Relaxed structures from a DFT study of these cases:
- the reaction Al(NH3)* + NH3(g) → Al(NH3)2* at a top Al atom (originally bonded to 2 O and 2 F) on amorphous Al2O3 with 7.2 F per nm²
- the reaction Al(NH3)2* + 3 F* → Al vacancy + AlF3(NH3)2(g) at a top Al atom (originally bonded to 2 O and 2 F) on amorphous Al2O3 with 7.2 F per nm²
- the reaction Al* + 3 F* → Al vacancy + AlF3(g) at a top Al atom (originally bonded to 2 O and 2 F) on amorphous Al2O3 with 7.2 F per nm²
- the reaction Al* + 3 F* + 2 NH3(g) → Al vacancy + AlF3(NH3)2(g) at a top Al atom (originally bonded to 2 O and 2 F) on amorphous Al2O3 with 7.2 F per nm²
- a top Al atom (originally bonded to 2 O and 2 F) carrying 1 NH3 on amorphous Al2O3 with 7.2 F per nm²
- a top Al atom (originally bonded to 2 O and 2 F) carrying 2 NH3 on amorphous Al2O3 with 7.2 F per nm²

They can include metastable forms and reference structures, such as a clean host or a free molecule. Learned potentials proposed many of the starting structures, and made any amorphous part.

A slab (Al36F8H12N2O53), relaxed in r2SCAN+rVV10 with the first 52 atoms held:
111
Lattice="10.3634 0 0 -0.0736 10.699 0 0 0 30" pbc="T T F"
H 0.559 4.656 6
H 9.607 0.713 6.199
H 5.632 10.403 6.731
O 0.467 5.129 6.829
O 9.748 10.666 6.761
H 9.216 6.821 7.071
O 5.081 10.394 7.52
H 5.85 3.325 7.611
H 1.074 0.032 7.696
O 8.667 6.339 7.703
O 9.895 2.857 7.856
O 7.309 9.059 7.923
O 7.394 1.112 8.008
O 5.21 2.731 8.013
O 2.407 3.369 8.13
Al 9.449 4.684 8.081
Al 1.776 5.05 8.104
O 2.843 6.349 8.106
Al 8.641 10.293 8.097
O 1.708 0.529 8.281
Al 1.059 2.227 8.485
Al 5.694 1.061 8.626
O 7.882 4.029 8.639
O 9.609 8.793 8.656
Al 8.473 2.212 8.85
Al 5.698 9.097 8.78
Al 8.071 7.672 8.858
O 3.776 9.044 9.201
Al 3.864 3.176 9.336
O 0.419 4.942 9.326
O 9.387 0.712 9.424
Al 3.141 7.388 9.432
O 4.031 1.361 9.509
O 6.329 7.542 9.528
Al 2.936 10.63 9.5
O 5.972 10.427 9.972
Al 6.879 4.149 10.114
O 0.801 2.328 10.245
O 5.134 4.168 10.174
Al 10.305 8.272 10.16
O 1.593 7.613 10.329
O 9.011 7.104 10.36
O 7.605 2.534 10.503
O 2.728 4.054 10.619
Al 0.226 0.58 10.739
O 4.096 6.629 10.674
Al 0.954 4.024 10.781
O 1.936 10.629 10.955
O 7.274 5.504 11.122
Al 5.875 6.843 11.183
O 9.971 9.604 11.252
Al 4.009 4.947 11.604
Al 5.921 10.097 11.635
Al 8.884 5.872 11.693
O 10.031 4.457 11.901
Al 8.067 1.87 12.091
Al 1.983 7.382 12.056
O 9.778 1.306 12.208
O 6.338 8.447 12.21
O 2.371 5.786 12.438
O 6.94 0.576 12.547
O 4.427 10.587 12.492
O 5.292 5.868 12.575
Al 2.606 10.478 12.691
O 0.334 7.571 12.776
Al 10.03 9.235 12.956
O 2.344 1.597 13.114
O 2.808 8.596 13.087
O 3.721 3.953 13.157
O 7.997 3.187 13.252
Al 0.636 1.371 13.514
O 8.776 5.905 13.489
O 0.886 10.324 13.62
Al 9.548 4.167 13.778
Al 5.51 0.534 13.853
Al 7.003 8.579 13.933
Al 2.473 4.952 14.028
O 8.71 8.889 13.977
O 5.448 2.259 14.116
Al 3.636 2.45 14.058
Al 5.286 5.902 14.29
Al 10.21 6.701 14.307
O 0.717 5.14 14.392
O 10.294 2.547 14.552
Al 6.9 3.107 14.671
Al 2.91 7.899 14.737
F 3.87 0.692 14.808
O 3.574 6.258 14.79
O 6.532 7.119 14.787
O 6.299 10.025 14.809
O 6.216 4.672 15.118
F 2.724 3.436 15.24
F 1.219 7.663 15.191
O 8.644 4.22 15.523
O 7.687 1.733 15.642
Al 7.627 5.788 15.641
H 9.074 9.759 15.744
F 9.2 6.833 15.756
F 3.639 8.869 15.857
Al 9.209 2.605 15.96
Al 6.989 0.085 16.354
N 8.763 10.113 16.661
H 9.494 0.123 16.995
H 5.271 9.001 16.986
F 7.264 6.174 17.246
F 5.897 0.914 17.319
F 9.928 2 17.332
H 6.624 8.137 17.252
N 6.224 9.075 17.349
H 8.824 9.318 17.29
H 6.123 9.254 18.343

A slab (Al36F8H12N2O53), relaxed in r2SCAN+rVV10 with the first 52 atoms held:
111
Lattice="10.3634 0 0 -0.0736 10.699 0 0 0 30" pbc="T T F"
H 0.559 4.656 6
H 9.607 0.713 6.199
H 5.632 10.403 6.731
O 0.467 5.129 6.829
O 9.748 10.666 6.761
H 9.216 6.821 7.071
O 5.081 10.394 7.52
H 5.85 3.325 7.611
H 1.074 0.032 7.696
O 8.667 6.339 7.703
O 9.895 2.857 7.856
O 7.309 9.059 7.923
O 7.394 1.112 8.008
O 5.21 2.731 8.013
O 2.407 3.369 8.13
Al 9.449 4.684 8.081
Al 1.776 5.05 8.104
O 2.843 6.349 8.106
Al 8.641 10.293 8.097
O 1.708 0.529 8.281
Al 1.059 2.227 8.485
Al 5.694 1.061 8.626
O 7.882 4.029 8.639
O 9.609 8.793 8.656
Al 8.473 2.212 8.85
Al 5.698 9.097 8.78
Al 8.071 7.672 8.858
O 3.776 9.044 9.201
Al 3.864 3.176 9.336
O 0.419 4.942 9.326
O 9.387 0.712 9.424
Al 3.141 7.388 9.432
O 4.031 1.361 9.509
O 6.329 7.542 9.528
Al 2.936 10.63 9.5
O 5.972 10.427 9.972
Al 6.879 4.149 10.114
O 0.801 2.328 10.245
O 5.134 4.168 10.174
Al 10.305 8.272 10.16
O 1.593 7.613 10.329
O 9.011 7.104 10.36
O 7.605 2.534 10.503
O 2.728 4.054 10.619
Al 0.226 0.58 10.739
O 4.096 6.629 10.674
Al 0.954 4.024 10.781
O 1.936 10.629 10.955
O 7.274 5.504 11.122
Al 5.875 6.843 11.183
O 9.971 9.604 11.252
Al 4.009 4.947 11.604
Al 5.921 10.097 11.635
Al 8.884 5.872 11.692
O 10.031 4.458 11.901
Al 8.067 1.87 12.091
Al 1.983 7.381 12.056
O 9.778 1.306 12.208
O 6.339 8.448 12.21
O 2.371 5.785 12.438
O 6.94 0.577 12.547
O 4.427 10.587 12.494
O 5.293 5.867 12.575
Al 2.606 10.477 12.691
O 0.334 7.571 12.776
Al 10.03 9.234 12.956
O 2.345 1.596 13.115
O 2.807 8.596 13.086
O 3.72 3.954 13.159
O 7.998 3.189 13.252
Al 0.637 1.371 13.514
O 8.776 5.904 13.489
O 0.886 10.324 13.62
Al 9.549 4.169 13.778
Al 5.511 0.536 13.854
Al 7.003 8.578 13.934
Al 2.472 4.953 14.028
O 8.711 8.885 13.978
O 5.448 2.26 14.115
Al 3.636 2.45 14.059
Al 5.285 5.902 14.29
Al 10.208 6.702 14.307
O 0.716 5.142 14.393
O 10.294 2.549 14.55
Al 6.9 3.108 14.671
Al 2.909 7.899 14.735
F 3.874 0.694 14.813
O 3.573 6.259 14.79
O 6.53 7.119 14.786
O 6.3 10.027 14.81
O 6.215 4.672 15.122
F 2.721 3.438 15.24
F 1.218 7.664 15.192
O 8.642 4.218 15.526
O 7.686 1.73 15.639
Al 7.624 5.79 15.645
H 9.069 9.739 15.749
F 9.198 6.83 15.757
F 3.642 8.869 15.853
Al 9.209 2.6 15.957
Al 6.994 0.084 16.357
N 8.761 10.103 16.663
H 9.497 0.112 16.99
H 5.273 8.984 16.954
F 7.257 6.188 17.247
F 9.93 1.98 17.322
H 6.624 8.139 17.281
N 6.213 9.075 17.345
H 8.817 9.313 17.3
F 5.93 0.915 17.353
H 6.081 9.278 18.331

A slab (Al36F8H12N2O53), relaxed in r2SCAN+rVV10 with the first 52 atoms held:
111
Lattice="10.3634 0 0 -0.0736 10.699 0 0 0 30" pbc="T T F"
H 0.559 4.656 6
H 9.607 0.713 6.199
H 5.632 10.403 6.731
O 0.467 5.129 6.829
O 9.748 10.666 6.761
H 9.216 6.821 7.071
O 5.081 10.394 7.52
H 5.85 3.325 7.611
H 1.074 0.032 7.696
O 8.667 6.339 7.703
O 9.895 2.857 7.856
O 7.309 9.059 7.923
O 7.394 1.112 8.008
O 5.21 2.731 8.013
O 2.407 3.369 8.13
Al 9.449 4.684 8.081
Al 1.776 5.05 8.104
O 2.843 6.349 8.106
Al 8.641 10.293 8.097
O 1.708 0.529 8.281
Al 1.059 2.227 8.485
Al 5.694 1.061 8.626
O 7.882 4.029 8.639
O 9.609 8.793 8.656
Al 8.473 2.212 8.85
Al 5.698 9.097 8.78
Al 8.071 7.672 8.858
O 3.776 9.044 9.201
Al 3.864 3.176 9.336
O 0.419 4.942 9.326
O 9.387 0.712 9.424
Al 3.141 7.388 9.432
O 4.031 1.361 9.509
O 6.329 7.542 9.528
Al 2.936 10.63 9.5
O 5.972 10.427 9.972
Al 6.879 4.149 10.114
O 0.801 2.328 10.245
O 5.134 4.168 10.174
Al 10.305 8.272 10.16
O 1.593 7.613 10.329
O 9.011 7.104 10.36
O 7.605 2.534 10.503
O 2.728 4.054 10.619
Al 0.226 0.58 10.739
O 4.096 6.629 10.674
Al 0.954 4.024 10.781
O 1.936 10.629 10.955
O 7.274 5.504 11.122
Al 5.875 6.843 11.183
O 9.971 9.604 11.252
Al 4.009 4.947 11.604
Al 5.906 10.103 11.641
Al 8.886 5.869 11.688
O 10.029 4.449 11.895
Al 8.07 1.864 12.086
Al 1.985 7.378 12.051
O 9.779 1.303 12.209
O 6.313 8.458 12.225
O 2.373 5.784 12.438
O 4.428 10.607 12.532
O 6.943 0.573 12.554
O 5.291 5.868 12.578
Al 2.598 10.476 12.691
O 0.338 7.562 12.766
Al 10.028 9.225 12.955
O 2.337 1.59 13.13
O 3.717 3.947 13.148
O 2.809 8.595 13.08
O 7.988 3.187 13.234
Al 0.624 1.361 13.531
O 8.776 5.892 13.476
O 0.887 10.314 13.615
Al 9.54 4.156 13.774
Al 5.553 0.538 13.88
Al 3.642 2.449 14.044
Al 2.472 4.95 14.025
Al 6.988 8.609 13.959
O 8.704 8.85 13.952
O 5.457 2.265 14.148
Al 5.284 5.93 14.294
Al 10.201 6.686 14.291
O 0.715 5.124 14.385
O 10.259 2.535 14.556
Al 6.915 3.155 14.661
Al 2.885 7.896 14.728
O 3.566 6.266 14.788
O 6.532 7.132 14.797
F 3.869 0.728 14.858
O 6.326 10.054 14.876
O 6.188 4.69 15.132
F 2.744 3.432 15.245
F 1.2 7.651 15.18
O 8.604 4.21 15.499
O 7.646 1.78 15.682
Al 7.61 5.797 15.665
F 9.204 6.801 15.747
F 3.56 8.898 15.858
H 8.793 9.18 15.882
Al 9.214 2.619 16.007
Al 7.07 0.238 16.485
N 8.281 9.444 16.73
H 4.505 10.179 16.752
H 4.719 1.063 17.112
H 7.858 8.576 17.07
N 5.197 0.169 17.183
F 10.026 2.132 17.349
F 7.292 6.162 17.272
H 8.935 9.739 17.451
F 7.494 0.728 18.073
H 5.214 10.68 18.178

A slab (Al36F8H12N2O53), relaxed in r2SCAN+rVV10 with the first 52 atoms held:
111
Lattice="10.3634 0 0 -0.0736 10.699 0 0 0 30" pbc="T T F"
H 0.559 4.656 6
H 9.607 0.713 6.199
H 5.632 10.403 6.731
O 0.467 5.129 6.829
O 9.748 10.666 6.761
H 9.216 6.821 7.071
O 5.081 10.394 7.52
H 5.85 3.325 7.611
H 1.074 0.032 7.696
O 8.667 6.339 7.703
O 9.895 2.857 7.856
O 7.309 9.059 7.923
O 7.394 1.112 8.008
O 5.21 2.731 8.013
O 2.407 3.369 8.13
Al 9.449 4.684 8.081
Al 1.776 5.05 8.104
O 2.843 6.349 8.106
Al 8.641 10.293 8.097
O 1.708 0.529 8.281
Al 1.059 2.227 8.485
Al 5.694 1.061 8.626
O 7.882 4.029 8.639
O 9.609 8.793 8.656
Al 8.473 2.212 8.85
Al 5.698 9.097 8.78
Al 8.071 7.672 8.858
O 3.776 9.044 9.201
Al 3.864 3.176 9.336
O 0.419 4.942 9.326
O 9.387 0.712 9.424
Al 3.141 7.388 9.432
O 4.031 1.361 9.509
O 6.329 7.542 9.528
Al 2.936 10.63 9.5
O 5.972 10.427 9.972
Al 6.879 4.149 10.114
O 0.801 2.328 10.245
O 5.134 4.168 10.174
Al 10.305 8.272 10.16
O 1.593 7.613 10.329
O 9.011 7.104 10.36
O 7.605 2.534 10.503
O 2.728 4.054 10.619
Al 0.226 0.58 10.739
O 4.096 6.629 10.674
Al 0.954 4.024 10.781
O 1.936 10.629 10.955
O 7.274 5.504 11.122
Al 5.875 6.843 11.183
O 9.971 9.604 11.252
Al 4.009 4.947 11.604
Al 5.924 10.078 11.643
Al 8.883 5.906 11.676
O 10.039 4.532 11.888
Al 1.981 7.344 12.042
Al 8.111 1.837 12.069
O 6.375 8.436 12.23
O 9.801 1.237 12.269
O 2.366 5.748 12.417
O 6.966 0.559 12.528
O 4.441 10.572 12.547
O 5.285 5.864 12.58
O 0.317 7.508 12.696
Al 2.598 10.449 12.681
Al 10.049 9.189 12.926
O 2.841 8.535 13.062
O 8.03 3.167 13.197
O 3.69 3.964 13.191
O 2.359 1.487 13.29
O 8.681 5.898 13.502
O 0.957 10.192 13.541
Al 0.586 1.23 13.732
Al 9.635 4.207 13.715
Al 5.576 0.556 13.851
Al 2.395 4.968 14.035
Al 7.055 8.565 13.982
O 8.815 8.568 13.964
O 5.483 2.293 14.068
Al 3.644 2.455 14.086
Al 5.189 5.9 14.29
Al 10.088 6.892 14.33
O 0.129 2.802 14.368
O 0.662 5.335 14.401
Al 6.964 3.116 14.633
Al 2.831 7.918 14.729
O 3.504 6.275 14.814
O 6.501 7.085 14.777
O 6.397 10.042 14.785
F 4.029 0.757 14.99
O 6.202 4.68 15.079
Al 7.713 5.712 15.091
F 1.127 7.793 15.197
F 9.989 0.727 15.302
F 2.754 3.468 15.296
O 8.588 4.117 15.388
O 7.636 1.748 15.68
Al 9.365 2.448 15.746
F 9.037 6.681 15.827
F 3.585 8.875 15.86
Al 7.255 0.089 16.322
F 8.003 9.354 16.669
H 4.835 9.945 16.724
H 4.867 0.819 17.031
N 5.368 10.692 17.183
F 9.911 2.479 17.34
H 8.896 1.2 18.054
N 8.005 0.707 18.187
H 5.369 10.499 18.179
H 7.442 1.339 18.747
H 8.12 10.57 18.732

A slab (Al36F8H12N2O53), relaxed in r2SCAN+rVV10 with the first 52 atoms held:
111
Lattice="10.3634 0 0 -0.0736 10.699 0 0 0 30" pbc="T T F"
H 0.559 4.656 6
H 9.607 0.713 6.199
H 5.632 10.403 6.731
O 0.467 5.129 6.829
O 9.748 10.666 6.761
H 9.216 6.821 7.071
O 5.081 10.394 7.52
H 5.85 3.325 7.611
H 1.074 0.032 7.696
O 8.667 6.339 7.703
O 9.895 2.857 7.856
O 7.309 9.059 7.923
O 7.394 1.112 8.008
O 5.21 2.731 8.013
O 2.407 3.369 8.13
Al 9.449 4.684 8.081
Al 1.776 5.05 8.104
O 2.843 6.349 8.106
Al 8.641 10.293 8.097
O 1.708 0.529 8.281
Al 1.059 2.227 8.485
Al 5.694 1.061 8.626
O 7.882 4.029 8.639
O 9.609 8.793 8.656
Al 8.473 2.212 8.85
Al 5.698 9.097 8.78
Al 8.071 7.672 8.858
O 3.776 9.044 9.201
Al 3.864 3.176 9.336
O 0.419 4.942 9.326
O 9.387 0.712 9.424
Al 3.141 7.388 9.432
O 4.031 1.361 9.509
O 6.329 7.542 9.528
Al 2.936 10.63 9.5
O 5.972 10.427 9.972
Al 6.879 4.149 10.114
O 0.801 2.328 10.245
O 5.134 4.168 10.174
Al 10.305 8.272 10.16
O 1.593 7.613 10.329
O 9.011 7.104 10.36
O 7.605 2.534 10.503
O 2.728 4.054 10.619
Al 0.226 0.58 10.739
O 4.096 6.629 10.674
Al 0.954 4.024 10.781
O 1.936 10.629 10.955
O 7.274 5.504 11.122
Al 5.875 6.843 11.183
O 9.971 9.604 11.252
Al 4.009 4.947 11.604
Al 5.918 10.1 11.639
Al 8.89 5.862 11.688
O 10.037 4.454 11.903
Al 1.987 7.382 12.049
Al 8.094 1.867 12.075
O 9.805 1.303 12.227
O 6.336 8.442 12.198
O 2.367 5.79 12.43
O 6.98 0.56 12.529
O 5.289 5.871 12.582
O 4.445 10.59 12.556
Al 2.604 10.462 12.688
O 0.345 7.56 12.755
Al 10.038 9.218 12.956
O 3.675 3.966 13.149
O 2.817 8.596 13.075
O 2.377 1.541 13.225
O 8.01 3.183 13.221
O 8.763 5.903 13.475
Al 0.633 1.34 13.582
O 0.898 10.294 13.609
Al 9.543 4.157 13.806
Al 5.583 0.582 13.854
O 5.478 2.327 13.943
Al 7.033 8.539 13.895
Al 2.451 4.973 14.026
O 8.743 8.773 13.973
Al 3.673 2.478 14.058
Al 5.254 5.952 14.297
Al 10.176 6.719 14.287
O 0.701 5.155 14.398
O 10.266 2.539 14.589
Al 6.883 3.207 14.608
Al 2.882 7.934 14.739
O 3.545 6.294 14.792
O 6.526 7.13 14.8
O 6.427 10.04 14.77
F 4.067 0.806 14.982
O 6.134 4.703 15.139
F 1.192 7.691 15.187
F 2.775 3.454 15.269
O 8.562 4.181 15.46
O 7.428 1.887 15.728
Al 7.598 5.758 15.658
F 9.196 6.771 15.773
F 3.637 8.934 15.825
F 9.25 0.426 16.007
Al 9.142 2.505 15.996
Al 7.49 0.1 16.069
H 8.696 8.688 16.385
N 7.983 9.102 16.989
H 5.121 10.283 16.995
H 7.323 8.334 17.151
N 5.904 0.239 17.335
H 5.494 1.166 17.25
F 7.246 6.165 17.261
F 9.654 2.536 17.573
H 8.461 9.264 17.872
H 6.033 0.065 18.327
